Relaxed structures from a DFT study of these cases:
- an O vacancy with added H near the interface of amorphous HfO2 on monolayer WSe2
- an O vacancy near the interface of amorphous HfO2 on monolayer WSe2

They can include metastable forms and reference structures, such as a clean host or a free molecule. Learned potentials proposed many of the starting structures, and made any amorphous part.

A periodic cell (H9Hf50O103Se32W16, net moment 1 μB), relaxed in r2SCAN+rVV10:
210
Lattice="13.1978 0 0 0 11.4296 0 0 0 20.1295" pbc="T T T"
Se 6.922 3.479 1.543
Se 8.588 6.382 1.534
Se 1.957 0.618 1.612
Se 8.595 0.642 1.56
Se 11.887 0.639 1.592
Se 5.273 0.664 1.583
Se 0.319 3.488 1.581
Se 3.594 3.458 1.6
Se 10.256 3.483 1.565
Se 11.894 6.345 1.578
Se 1.962 6.356 1.594
Se 5.241 6.36 1.556
Se 0.325 9.209 1.591
Se 10.255 9.23 1.574
Se 3.585 9.256 1.606
Se 6.955 9.252 1.571
W 8.59 2.543 3.221
W 3.606 5.389 3.229
W 6.937 5.404 3.18
W 10.23 5.401 3.215
W 11.878 8.249 3.249
W 5.264 8.293 3.203
W 8.599 8.28 3.221
W 10.232 11.126 3.249
W 6.941 11.16 3.248
W 1.947 2.524 3.265
W 11.874 2.539 3.258
W 5.281 2.55 3.255
W 0.315 5.393 3.253
W 1.97 8.261 3.262
W 0.314 11.103 3.278
W 3.639 11.136 3.268
Se 5.285 6.367 4.825
Se 1.974 0.626 4.944
Se 11.866 0.642 4.939
Se 8.576 0.669 4.929
Se 0.306 3.5 4.93
Se 3.591 3.495 4.896
Se 6.963 3.505 4.88
Se 10.216 3.512 4.9
Se 1.963 6.347 4.905
Se 11.856 6.344 4.917
Se 8.57 6.355 4.858
Se 0.319 9.193 4.935
Se 3.64 9.212 4.921
Se 6.929 9.22 4.882
Se 10.228 9.213 4.918
Se 5.338 0.691 4.98
H 2.927 5.832 7.027
H 5.874 6.648 7.023
O 5.26 3.471 7.207
H 8.496 7.084 7.278
H 0.395 0.381 7.498
O 3.548 6.123 7.711
O 0.153 10.896 7.719
O 0.991 2.125 7.761
Hf 5.847 1.736 7.884
O 11.021 2.474 7.888
O 6.177 6.302 7.88
O 8.417 7.747 7.981
O 4.003 0.964 8.201
O 2.849 9.419 8.194
H 7.988 1.341 8.418
O 13.124 5.071 8.505
O 1.07 7.7 8.55
Hf 12.743 3.193 8.608
Hf 5.008 4.726 8.72
O 11.965 8.673 8.912
O 6.085 11.244 8.887
O 10.709 6.416 9.014
Hf 2.417 1.913 9.089
Hf 3.02 7.551 9.106
Hf 0.69 9.686 9.105
O 3.206 3.815 9.186
Hf 10.036 8.278 9.282
O 5.07 8.592 9.301
Hf 4.121 10.503 9.262
Hf 10.071 2.042 9.5
Hf 6.857 7.484 9.459
O 5.932 2.906 9.554
O 8.831 3.741 9.574
Hf 12.759 6.728 9.556
O 9.891 11.27 9.747
O 8.139 9.224 9.837
O 2.135 11.416 9.789
Hf 7.812 11.232 9.891
O 0.867 2.934 10.237
O 6.537 5.464 10.183
O 4.16 6.128 10.181
O 11.848 1.317 10.331
O 11.328 3.624 10.365
Hf 9.934 5.204 10.574
O 1.69 6.259 10.605
O 2.282 9.055 10.627
O 8.806 7.041 10.694
O 13.104 10.566 10.937
O 8.379 1.497 10.973
Hf 7.301 3.362 10.963
Hf 2.363 4.379 11.013
O 3.212 2.097 11.115
O 13.145 8.019 11.202
O 10.507 8.985 11.202
O 4.31 10.775 11.334
O 11.583 6.075 11.385
Hf 11.215 11.071 11.387
O 6.411 7.857 11.561
O 7.082 10.52 11.667
Hf 12.688 2.639 11.845
Hf 1.756 10.998 11.828
Hf 5.26 6.08 11.892
O 8.861 4.369 12.086
Hf 1.745 7.749 12.136
Hf 8.466 8.741 12.059
O 6.316 1.904 12.242
Hf 4.416 1.295 12.427
O 0.894 4.239 12.396
O 3.773 4.713 12.37
O 6.332 4.435 12.507
O 3.845 7.821 12.451
Hf 5.287 9.371 12.601
O 0.798 1.239 12.665
Hf 11.714 7.65 12.662
O 11.275 1.229 12.757
O 9.374 10.671 12.87
Hf 7.65 0.522 13.137
O 1.389 9.506 13.165
O 2.987 0.161 13.367
O 11.808 3.707 13.359
O 9.75 8.034 13.481
O 0.453 7.106 13.61
O 11.909 9.551 13.635
O 5.626 11.303 13.617
O 8.574 2.251 13.743
O 7.156 8.937 13.689
Hf 7.857 4.228 13.904
O 3.712 2.49 13.976
O 7.984 6.227 14.088
O 5.243 6.314 14.058
Hf 0.059 5.056 14.152
O 11.458 6.192 14.153
Hf 10.543 2.41 14.257
Hf 4.295 4.37 14.43
Hf 1.905 1.53 14.479
O 2.681 5.605 14.583
O 4.805 9.007 14.624
O 0.714 3.126 14.842
Hf 10.232 10.052 14.791
Hf 0.348 9.41 15.048
O 6.255 3.871 15.06
O 9.608 4.251 15.121
Hf 6.65 7.543 15.094
O 7.718 11.349 15.103
Hf 9.76 6.487 15.153
O 10.22 0.667 15.297
Hf 3.501 7.293 15.268
O 1.239 11.24 15.445
Hf 5.633 10.735 15.568
O 2.058 8.594 15.779
O 10.175 8.35 15.919
O 11.943 10.327 16.002
O 11.517 2.6 16.101
O 13.17 5.189 16.164
O 7.965 6.838 16.438
O 5.202 7.103 16.408
O 2.312 2.077 16.481
O 4.235 3.989 16.52
O 6.083 1.131 16.637
O 6.688 9.347 16.59
O 12.882 8.024 16.831
O 4.021 11.071 16.81
Hf 8.321 0.774 16.94
O 8.145 2.854 16.858
Hf 0.257 3.215 16.907
Hf 11.414 0.578 17.137
Hf 6.212 3.398 17.064
O 10.229 5.827 17.073
O 2.955 6.584 17.079
O 9.631 10.596 17.131
Hf 10.104 3.723 17.262
Hf 1.964 0.146 17.419
O 0.099 1.188 17.597
Hf 1.685 8.009 17.838
Hf 10.819 8.897 17.787
Hf 12.379 6.116 17.915
O 9.977 1.679 17.992
O 6.46 5.14 18.034
Hf 3.23 3.121 18.092
O 11.911 4.09 18.17
Hf 4.744 6.479 18.237
Hf 8.172 6.434 18.332
O 1.397 9.952 18.318
Hf 5.099 0.507 18.433
O 1.433 3.772 18.371
O 7.329 0.049 18.536
O 5.245 2.586 18.646
O 8.877 8.373 18.582
Hf 7.089 9.429 18.563
O 11.741 10.542 18.691
O 3.132 1.132 18.791
O 9.017 4.575 18.915
O 0.808 6.617 18.882
O 11.269 7.4 18.931
O 6.467 7.493 18.904
O 3.609 8.089 18.915
H 12.674 10.426 18.95
O 3.642 4.97 19.14
O 5.263 10.086 19.143
H 4.105 8.92 19.156
H 2.724 5.285 19.266
H 8.523 3.994 19.51

A periodic cell (H9Hf50O103Se32W16, charge +1), relaxed in r2SCAN+rVV10:
210
Lattice="13.1978 0 0 0 11.4296 0 0 0 20.1295" pbc="T T T"
Se 8.616 0.594 1.511
Se 11.913 0.595 1.545
Se 6.936 3.437 1.506
Se 10.271 3.432 1.531
Se 5.238 6.297 1.533
Se 8.602 6.322 1.498
Se 6.958 9.189 1.536
Se 10.274 9.164 1.527
Se 1.961 0.579 1.575
Se 5.273 0.619 1.555
Se 0.338 3.441 1.555
Se 3.603 3.415 1.578
Se 1.979 6.302 1.594
Se 11.921 6.281 1.561
Se 0.345 9.154 1.561
Se 3.596 9.186 1.579
W 6.944 5.358 3.147
W 1.962 2.476 3.243
W 5.293 2.515 3.217
W 8.602 2.493 3.181
W 11.889 2.489 3.222
W 0.329 5.332 3.239
W 3.621 5.331 3.223
W 10.244 5.345 3.183
W 1.984 8.215 3.246
W 5.28 8.227 3.175
W 8.609 8.221 3.176
W 11.894 8.195 3.215
W 0.331 11.054 3.242
W 3.627 11.073 3.229
W 6.961 11.096 3.192
W 10.255 11.068 3.187
Se 6.974 3.479 4.827
Se 5.304 6.311 4.811
Se 8.582 6.307 4.823
Se 6.947 9.172 4.838
Se 1.982 0.572 4.915
Se 5.304 0.605 4.872
Se 8.618 0.594 4.851
Se 11.872 0.586 4.891
Se 0.314 3.44 4.909
Se 3.618 3.43 4.887
Se 10.223 3.453 4.866
Se 1.97 6.295 4.883
Se 11.864 6.293 4.89
Se 0.325 9.15 4.909
Se 3.661 9.161 4.89
Se 10.237 9.165 4.866
H 7.209 1.512 6.799
H 2.853 5.887 6.97
H 5.873 6.75 7.036
O 5.347 3.54 7.262
H 8.47 7.122 7.334
H 0.371 0.422 7.473
O 3.474 6.166 7.661
O 0.09 10.948 7.689
O 0.972 2.172 7.767
O 11.005 2.49 7.93
O 6.129 6.404 7.906
O 8.39 7.806 8.015
Hf 5.928 1.847 8.108
O 2.913 9.449 8.058
O 4.024 1.021 8.188
O 1.012 7.808 8.513
O 13.109 5.089 8.609
Hf 12.748 3.196 8.677
Hf 4.899 4.824 8.673
O 11.88 8.81 8.926
O 6.065 11.245 8.896
Hf 2.455 1.974 9.036
Hf 2.989 7.651 9.018
O 10.696 6.496 9.053
Hf 0.627 9.783 9.115
O 3.083 3.906 9.184
Hf 4.093 10.545 9.206
Hf 9.985 8.342 9.32
O 5.059 8.64 9.285
O 7.797 1.824 9.357
Hf 10.022 2.209 9.517
O 8.882 4.013 9.511
Hf 12.742 6.818 9.549
Hf 6.808 7.6 9.473
O 2.11 0.007 9.65
O 5.55 3.125 9.75
O 8.095 9.342 9.867
O 6.513 5.521 10.183
O 4.088 6.21 10.175
Hf 7.558 11.344 10.177
O 9.592 0.238 10.329
O 11.819 1.397 10.341
O 0.882 2.954 10.288
O 11.296 3.701 10.435
O 2.346 9.126 10.508
Hf 9.957 5.319 10.646
O 1.608 6.384 10.582
Hf 7.248 3.518 10.708
O 8.8 7.107 10.763
O 13.161 10.731 10.929
Hf 2.261 4.54 10.973
O 3.198 1.83 11.084
O 13.125 8.178 11.158
O 10.453 9.091 11.226
O 4.408 10.773 11.318
O 11.64 6.174 11.393
Hf 11.255 11.137 11.507
O 6.365 7.85 11.588
O 6.72 1.479 11.729
Hf 1.852 11.295 11.709
Hf 12.674 2.72 11.888
Hf 5.213 6.045 11.862
O 7.107 10.387 11.892
O 8.809 4.307 12.024
Hf 1.75 7.91 12.052
Hf 8.461 8.72 12.134
O 3.688 4.745 12.343
Hf 4.599 1.318 12.351
O 6.229 4.229 12.444
O 0.826 4.364 12.386
O 3.807 7.831 12.457
O 0.853 1.372 12.705
Hf 11.748 7.728 12.678
Hf 5.254 9.349 12.651
O 11.313 1.264 12.818
O 1.5 9.723 13.021
O 9.366 10.637 13.051
O 3.116 0.283 13.296
Hf 7.716 0.361 13.397
O 11.849 3.715 13.472
O 9.796 8.047 13.54
O 11.925 9.692 13.494
O 0.487 7.301 13.594
O 8.534 2.176 13.694
O 5.653 11.39 13.71
Hf 7.824 4.186 13.827
O 7.104 8.871 13.791
O 3.883 2.543 13.9
O 5.243 6.279 13.994
O 7.992 6.182 14.064
Hf 0.141 5.141 14.229
O 11.525 6.228 14.157
Hf 10.531 2.419 14.309
Hf 2.05 1.642 14.458
Hf 4.296 4.425 14.452
O 2.602 5.624 14.571
O 4.681 9.038 14.646
Hf 0.487 9.645 14.78
O 0.835 3.227 14.872
Hf 10.306 10.011 14.891
O 6.265 3.867 15.061
O 9.555 4.187 15.067
Hf 6.64 7.454 15.141
Hf 9.796 6.435 15.157
O 10.176 0.655 15.337
Hf 3.375 7.327 15.269
O 7.697 11.213 15.301
O 1.397 11.337 15.367
Hf 5.585 10.68 15.647
O 1.844 8.564 15.779
O 12.098 10.383 15.873
O 10.258 8.282 15.987
O 11.529 2.564 16.11
O 13.131 5.205 16.255
O 5.103 6.993 16.343
O 2.399 2.08 16.475
O 4.241 4.042 16.537
O 8.002 6.795 16.452
O 6.062 1.096 16.705
O 6.56 9.229 16.652
O 8.156 2.769 16.904
Hf 0.251 3.215 16.912
O 4.005 11.032 16.869
O 10.28 5.692 17.007
Hf 8.363 0.7 17.058
Hf 6.223 3.363 17.061
O 2.839 6.612 17.063
O 9.752 10.514 17.117
Hf 11.458 0.503 17.151
O 12.673 7.929 17.25
Hf 10.1 3.652 17.298
Hf 1.984 0.139 17.418
O 0.14 1.159 17.558
Hf 1.536 7.968 17.892
Hf 10.794 8.751 17.917
O 10.02 1.591 18.04
O 6.468 5.107 18.015
Hf 3.23 3.122 18.102
Hf 12.306 6.015 18.116
O 11.891 3.964 18.233
Hf 4.684 6.429 18.203
O 1.389 9.943 18.313
O 1.415 3.721 18.391
Hf 8.173 6.409 18.373
Hf 5.082 0.51 18.493
O 8.772 8.383 18.604
Hf 6.959 9.348 18.631
O 7.334 11.383 18.591
O 5.233 2.597 18.664
O 11.82 10.428 18.655
O 3.118 1.132 18.805
H 12.777 10.302 18.834
O 9.004 4.53 18.916
O 6.4 7.403 18.921
O 3.556 8.034 18.894
O 0.789 6.537 19.015
O 10.918 7.113 19.035
O 3.574 4.977 19.143
H 4.015 8.866 19.173
O 5.176 10.085 19.2
H 2.653 5.292 19.273
H 8.492 3.96 19.507

A periodic cell (H9Hf50O103Se32W16, charge +3), relaxed in r2SCAN+rVV10:
210
Lattice="13.1978 0 0 0 11.4296 0 0 0 20.1295" pbc="T T T"
Se 2.031 0.61 1.64
Se 5.321 0.643 1.631
Se 8.658 0.617 1.566
Se 11.961 0.62 1.589
Se 0.398 3.459 1.596
Se 3.663 3.45 1.635
Se 6.976 3.473 1.568
Se 10.321 3.466 1.565
Se 2.032 6.337 1.624
Se 5.3 6.339 1.594
Se 11.963 6.313 1.592
Se 8.642 6.352 1.554
Se 0.392 9.193 1.595
Se 3.661 9.23 1.633
Se 6.997 9.211 1.583
Se 10.312 9.196 1.573
W 8.657 2.535 3.221
W 6.995 5.389 3.218
W 10.295 5.376 3.227
W 5.33 8.262 3.247
W 8.653 8.253 3.232
W 7.008 11.11 3.249
W 10.311 11.094 3.243
W 2.02 2.511 3.304
W 5.346 2.549 3.283
W 11.938 2.518 3.263
W 0.369 5.36 3.264
W 3.674 5.37 3.27
W 11.942 8.226 3.251
W 2.029 8.256 3.279
W 0.381 11.087 3.288
W 3.682 11.105 3.314
Se 8.672 0.633 4.883
Se 11.927 0.621 4.937
Se 0.357 3.479 4.949
Se 7.037 3.502 4.891
Se 10.282 3.488 4.907
Se 1.992 6.334 4.892
Se 5.351 6.339 4.879
Se 8.644 6.338 4.88
Se 11.917 6.325 4.926
Se 0.367 9.178 4.945
Se 7 9.197 4.903
Se 10.295 9.189 4.915
Se 2.019 0.607 4.974
Se 5.385 0.642 4.959
Se 3.674 3.478 4.951
Se 3.688 9.184 4.957
H 2.835 5.755 6.775
H 5.86 6.745 7.119
H 8.289 7.351 7.239
H 8.55 0.668 7.304
H 0.257 0.287 7.537
O 5.574 3.232 7.556
O 3.369 5.969 7.562
O 0.975 2.101 7.753
O 0.048 10.796 7.755
Hf 5.911 1.403 7.94
O 11.036 2.444 7.91
O 8.266 8.026 7.935
O 8.042 0.981 8.073
O 6.036 6.572 8.066
O 4.02 0.755 8.276
O 13.123 5.084 8.421
O 0.932 7.811 8.395
Hf 4.877 4.796 8.548
Hf 12.739 3.199 8.597
O 4.349 8.621 8.642
O 11.755 8.618 8.862
O 6.057 10.478 8.935
O 10.557 6.322 8.968
Hf 2.768 7.322 8.996
Hf 2.403 1.875 9.051
Hf 6.455 8.41 9.074
O 3.304 3.678 9.255
Hf 9.871 8.179 9.344
Hf 0.319 9.656 9.283
Hf 3.894 10.438 9.415
Hf 10.085 2.056 9.539
Hf 12.616 6.699 9.454
O 8.786 3.699 9.618
O 1.99 11.351 9.653
O 6.321 1.65 9.823
O 8.174 9.304 9.935
O 9.855 11.34 9.853
Hf 7.778 11.359 10.011
O 6.086 4.699 10.101
O 3.966 6.07 10.081
O 0.902 2.956 10.226
O 2.328 9.036 10.196
O 11.357 3.71 10.339
O 11.818 1.397 10.41
O 1.537 6.305 10.496
Hf 9.896 5.191 10.632
O 8.919 7.038 10.925
Hf 7.278 3.257 11.003
Hf 2.302 4.477 10.969
O 6.053 7.931 11.007
O 13.114 8.184 11.005
O 13.056 10.726 11.012
O 3.088 1.719 11.114
O 8.499 1.476 11.187
O 10.515 9.046 11.209
O 11.622 6.167 11.287
O 4.308 10.71 11.317
Hf 11.132 11.146 11.517
Hf 5.247 5.983 11.723
O 7.079 10.54 11.748
Hf 1.708 11.411 11.774
Hf 12.634 2.777 11.871
Hf 1.692 7.934 11.992
O 8.914 4.194 12.113
Hf 8.522 8.8 12.074
O 3.791 4.658 12.283
O 0.891 4.332 12.381
O 3.715 7.869 12.364
Hf 4.466 1.295 12.491
O 6.346 2.017 12.487
O 6.484 4.57 12.474
Hf 11.684 7.731 12.61
Hf 5.219 9.308 12.608
O 0.772 1.435 12.746
O 11.3 1.317 12.827
O 1.456 9.715 12.944
O 9.385 10.695 12.929
Hf 7.675 0.547 13.218
O 2.982 0.274 13.383
O 11.84 3.794 13.429
O 0.487 7.204 13.426
O 7.003 8.658 13.464
O 11.929 9.659 13.503
O 9.773 8.15 13.562
O 5.585 11.263 13.613
O 5.212 6.346 13.832
O 8.584 2.225 13.938
Hf 7.895 4.21 13.926
O 3.771 2.59 13.951
O 8.066 6.207 14.111
O 11.497 6.3 14.122
Hf 0.101 5.164 14.216
Hf 10.57 2.45 14.337
Hf 4.309 4.479 14.448
Hf 1.977 1.708 14.535
O 2.611 5.636 14.526
O 4.696 8.999 14.608
Hf 0.445 9.707 14.787
O 0.764 3.265 14.909
Hf 10.277 10.032 14.871
O 6.249 3.981 15.059
Hf 6.615 7.439 15.065
O 7.704 11.195 15.115
O 9.663 4.276 15.157
Hf 9.802 6.486 15.213
Hf 3.354 7.351 15.207
O 10.195 0.669 15.344
O 1.327 11.378 15.403
Hf 5.585 10.71 15.574
O 1.796 8.567 15.705
O 12.065 10.391 15.888
O 10.252 8.326 15.999
O 11.534 2.583 16.148
O 13.076 5.256 16.242
O 5.095 6.849 16.222
O 7.945 6.843 16.436
O 2.362 2.113 16.509
O 4.219 4.034 16.53
O 6.566 9.22 16.527
O 6.066 1.123 16.578
O 8.14 2.828 16.847
O 4.002 11.055 16.822
Hf 8.356 0.745 16.891
Hf 0.223 3.274 16.962
Hf 6.209 3.389 17.038
O 2.845 6.67 17.023
O 9.71 10.539 17.102
Hf 11.434 0.538 17.163
O 10.149 5.806 17.156
O 12.677 7.954 17.222
Hf 10.08 3.694 17.319
Hf 1.957 0.178 17.448
O 0.121 1.199 17.601
Hf 1.536 8.005 17.861
Hf 10.797 8.793 17.925
O 9.971 1.632 18
O 6.449 5.119 18.014
Hf 3.236 3.143 18.12
Hf 4.682 6.462 18.148
O 11.875 4.035 18.245
Hf 12.316 6.09 18.155
Hf 8.157 6.389 18.327
O 1.379 9.965 18.311
Hf 5.1 0.506 18.407
O 1.428 3.767 18.419
O 7.329 11.404 18.433
Hf 7.008 9.364 18.505
O 5.255 2.578 18.634
O 8.791 8.356 18.613
O 11.789 10.475 18.674
O 3.138 1.139 18.806
O 6.377 7.451 18.849
O 3.57 8.071 18.864
H 12.742 10.35 18.865
O 8.96 4.512 18.955
O 0.822 6.583 19.011
O 3.617 5.011 19.145
O 11.055 7.251 19.137
H 4.043 8.886 19.161
O 5.25 10.11 19.175
H 2.7 5.327 19.293
H 8.416 3.93 19.504

A periodic cell (H9Hf50O103Se32W16, charge +3), relaxed in r2SCAN+rVV10:
210
Lattice="13.1978 0 0 0 11.4296 0 0 0 20.1295" pbc="T T T"
Se 8.676 0.685 1.525
Se 6.994 3.543 1.523
Se 10.348 3.546 1.538
Se 8.665 6.426 1.519
Se 2.031 0.681 1.607
Se 5.334 0.715 1.589
Se 11.974 0.692 1.577
Se 3.665 3.523 1.601
Se 0.409 3.551 1.578
Se 2.041 6.411 1.604
Se 5.3 6.404 1.555
Se 11.991 6.393 1.587
Se 0.406 9.263 1.581
Se 3.661 9.301 1.599
Se 7.019 9.291 1.552
Se 10.334 9.272 1.553
W 5.356 2.623 3.234
W 8.677 2.596 3.175
W 11.956 2.601 3.237
W 3.677 5.443 3.244
W 7.009 5.462 3.171
W 10.311 5.455 3.202
W 5.344 8.338 3.197
W 8.668 8.327 3.199
W 11.956 8.305 3.241
W 7.028 11.194 3.217
W 10.305 11.171 3.222
W 2.026 2.58 3.27
W 0.399 5.446 3.265
W 2.046 8.32 3.262
W 0.401 11.154 3.271
W 3.693 11.181 3.269
Se 7.061 3.568 4.827
Se 5.363 6.418 4.827
Se 8.647 6.413 4.845
Se 2.044 0.678 4.945
Se 5.388 0.728 4.918
Se 8.669 0.717 4.877
Se 11.933 0.694 4.903
Se 3.679 3.541 4.903
Se 0.378 3.551 4.933
Se 10.287 3.564 4.87
Se 2.038 6.414 4.915
Se 11.93 6.402 4.914
Se 0.392 9.247 4.932
Se 3.719 9.264 4.906
Se 7.01 9.273 4.863
Se 10.296 9.265 4.894
H 6.054 6.581 6.943
H 11.026 1.645 7.078
H 2.877 5.219 7.14
O 5.523 3.607 7.208
H 8.303 7.221 7.318
H 0.368 0.222 7.55
O 3.477 5.784 7.647
O 1.032 2.103 7.766
O 0.008 10.787 7.791
Hf 5.84 1.794 7.856
O 10.993 2.205 7.872
O 6.117 6.442 7.904
O 8.277 7.862 8.045
O 3.605 8.924 8.003
O 7.487 0.84 8.31
O 4.163 0.778 8.377
O 0.904 7.721 8.421
O 13.188 4.979 8.503
Hf 12.775 3.125 8.635
Hf 5.065 4.75 8.722
Hf 2.823 7.334 8.821
O 10.612 6.274 8.934
O 11.784 8.595 8.895
Hf 2.473 1.871 9.084
O 5.897 9.785 9.238
O 3.27 3.774 9.3
Hf 0.366 9.596 9.274
Hf 3.877 10.333 9.318
Hf 12.621 6.651 9.448
Hf 6.552 7.888 9.372
Hf 9.909 8.128 9.371
O 5.806 2.763 9.586
O 8.777 3.65 9.575
O 2.016 11.361 9.641
Hf 9.95 1.929 9.662
O 4.57 6.87 9.899
Hf 7.745 11.096 9.92
O 9.795 11.198 9.876
O 8.21 9.127 10.033
O 0.82 2.81 10.228
O 6.391 5.221 10.249
O 11.304 3.561 10.254
O 2.336 9.001 10.264
O 11.688 1.258 10.483
O 1.871 6.205 10.503
Hf 9.891 5.13 10.572
O 8.324 1.455 10.934
O 8.937 6.94 10.883
Hf 7.183 3.347 10.992
O 13.183 8.026 10.99
O 13.078 10.62 11.01
O 3.042 1.839 11.134
Hf 2.236 4.305 11.053
O 10.533 8.933 11.249
O 11.627 6.061 11.273
O 4.192 10.72 11.366
O 6.411 7.914 11.494
Hf 11.147 10.979 11.581
O 7.011 10.531 11.74
Hf 5.274 6.138 11.834
Hf 1.769 11.257 11.767
Hf 12.587 2.606 11.907
Hf 1.8 7.804 11.959
O 8.801 4.282 12.059
O 3.765 4.825 12.153
Hf 8.466 8.666 12.158
O 6.313 1.898 12.282
O 0.806 4.201 12.404
O 3.823 7.863 12.387
Hf 4.429 1.275 12.458
O 6.255 4.435 12.614
Hf 11.73 7.641 12.597
O 0.763 1.307 12.713
Hf 5.263 9.388 12.661
O 11.284 1.188 12.895
O 9.347 10.639 12.923
O 1.486 9.598 12.953
Hf 7.639 0.496 13.207
O 2.967 0.254 13.402
O 11.736 3.714 13.368
O 0.514 7.046 13.362
O 11.943 9.613 13.466
O 9.818 8.084 13.573
O 7.101 8.903 13.718
O 5.572 11.319 13.656
O 8.55 2.236 13.778
O 3.737 2.62 13.867
Hf 7.887 4.252 13.914
O 5.269 6.398 13.947
O 11.479 6.23 14.113
O 8.037 6.261 14.074
Hf 0.021 5.086 14.193
Hf 10.506 2.398 14.341
Hf 4.434 4.44 14.4
Hf 1.959 1.689 14.508
O 2.754 5.584 14.532
O 4.702 9.034 14.644
Hf 0.47 9.686 14.778
O 0.668 3.182 14.874
Hf 10.281 10.006 14.87
O 6.335 3.969 15.136
O 9.607 4.253 15.139
Hf 6.642 7.518 15.139
O 7.665 11.3 15.143
Hf 9.791 6.48 15.209
Hf 3.406 7.315 15.239
O 10.14 0.645 15.356
O 1.336 11.353 15.398
Hf 5.594 10.724 15.617
O 1.788 8.508 15.684
O 12.058 10.392 15.84
O 10.25 8.312 16.003
O 11.49 2.572 16.14
O 13.079 5.22 16.216
O 5.129 6.976 16.331
O 2.353 2.112 16.468
O 4.271 3.995 16.485
O 7.972 6.813 16.457
O 6.606 9.28 16.605
O 6.061 1.124 16.666
O 3.998 11.063 16.848
O 8.157 2.797 16.888
Hf 0.205 3.24 16.949
Hf 8.347 0.726 16.956
O 2.859 6.644 17.043
Hf 6.234 3.4 17.105
O 10.209 5.769 17.113
O 9.71 10.515 17.111
Hf 11.424 0.517 17.158
O 12.666 7.94 17.214
Hf 10.078 3.68 17.326
Hf 1.968 0.173 17.435
O 0.113 1.182 17.575
Hf 1.532 7.984 17.845
Hf 10.794 8.774 17.935
O 9.989 1.605 18.029
Hf 3.236 3.156 18.073
O 6.446 5.14 18.064
Hf 12.309 6.062 18.129
O 11.881 4.005 18.244
Hf 4.687 6.496 18.212
O 1.371 9.955 18.273
O 1.424 3.763 18.379
Hf 8.155 6.411 18.371
Hf 5.086 0.528 18.459
O 7.339 11.427 18.531
O 8.795 8.37 18.625
Hf 7.01 9.398 18.594
O 5.229 2.608 18.676
O 11.812 10.451 18.651
O 3.117 1.166 18.793
H 12.771 10.325 18.819
O 6.399 7.468 18.907
O 3.541 8.089 18.887
O 8.97 4.532 18.953
O 0.814 6.563 18.991
O 3.591 5.009 19.119
O 11.026 7.202 19.116
H 2.666 5.32 19.239
H 4.005 8.918 19.162
O 5.219 10.116 19.189
H 8.445 3.961 19.533
